Relaxed structures from a DFT study of gaseous SnMe3(OSiMe3); name: trimethyl(trimethylsiloxo)tin

They can include metastable forms and fragments. An ion may have rearranged or come apart. Learned potentials proposed many of the starting structures.

The neutral form of SnMe3(OSiMe3) (6 C, 18 H, 1 O, 1 Si and 1 Sn atoms, singlet), relaxed in ωB97X-D3(BJ):
27
pbc="F F F"
Sn -0.335 -1.426 0.815
C -2.097 -2.594 0.99
H -1.977 -3.38 1.751
H -2.327 -3.068 0.026
H -2.944 -1.953 1.275
C 0.092 -0.292 2.563
H -0.768 0.345 2.819
H 0.969 0.352 2.401
H 0.301 -0.956 3.416
C 1.339 -2.536 0.121
H 1.537 -3.397 0.778
H 1.141 -2.909 -0.895
H 2.235 -1.9 0.093
C 1.832 1.067 -0.883
Si -0.031 1.257 -1.021
C -0.486 1.677 -2.783
C -0.572 2.646 0.114
O -0.775 -0.139 -0.609
H 2.344 1.999 -1.173
H 2.143 0.829 0.148
H 2.199 0.263 -1.541
H -1.577 1.787 -2.888
H -0.016 2.622 -3.103
H -0.16 0.883 -3.473
H -1.666 2.777 0.077
H -0.292 2.442 1.16
H -0.106 3.602 -0.177

The cation of SnMe3(OSiMe3) (6 C, 18 H, 1 O, 1 Si and 1 Sn atoms, charge +1, doublet), relaxed in ωB97X-D3(BJ):
27
pbc="F F F"
Sn -0.331 -1.547 0.972
C -2.17 -2.568 0.941
H -2.161 -3.39 1.673
H -2.35 -2.988 -0.058
H -2.988 -1.879 1.196
C 0.061 -0.335 2.663
H -0.797 0.32 2.875
H 0.962 0.277 2.504
H 0.234 -0.965 3.548
C 1.353 -2.538 0.167
H 1.589 -3.429 0.766
H 1.145 -2.861 -0.864
H 2.231 -1.877 0.172
C 1.94 1.177 -0.957
Si 0.111 1.068 -1.181
C -0.593 1.668 -2.772
C -0.554 2.669 0.157
O -0.659 -0.102 -0.462
H 2.33 2.152 -1.287
H 2.242 1.002 0.086
H 2.408 0.398 -1.584
H -1.69 1.728 -2.734
H -0.177 2.646 -3.057
H -0.319 0.94 -3.555
H -1.64 2.612 0.03
H -0.15 2.336 1.118
H -0.028 3.487 -0.353

The anion of SnMe3(OSiMe3) (6 C, 18 H, 1 O, 1 Si and 1 Sn atoms, charge -1, doublet), relaxed in ωB97X-D3(BJ):
27
pbc="F F F"
Sn 0.059 -1.521 0.391
C -1.842 -2.484 0.798
H -1.753 -3.147 1.677
H -2.178 -3.092 -0.058
H -2.602 -1.713 0.998
C 0.606 -0.674 2.32
H -0.097 0.135 2.577
H 1.628 -0.259 2.305
H 0.563 -1.454 3.1
C 1.348 -3.391 0.548
H 1.108 -3.889 1.506
H 1.135 -4.082 -0.285
H 2.418 -3.128 0.532
C -1.386 3.1 -0.838
Si -0.275 1.569 -0.914
C 1.36 2.061 -0.101
C 0.109 1.286 -2.744
O -0.989 0.321 -0.211
H -0.916 3.972 -1.325
H -2.349 2.903 -1.339
H -1.603 3.366 0.21
H 2.09 1.237 -0.175
H 1.798 2.956 -0.578
H 1.211 2.276 0.971
H 0.796 0.431 -2.857
H -0.814 1.047 -3.299
H 0.573 2.173 -3.209
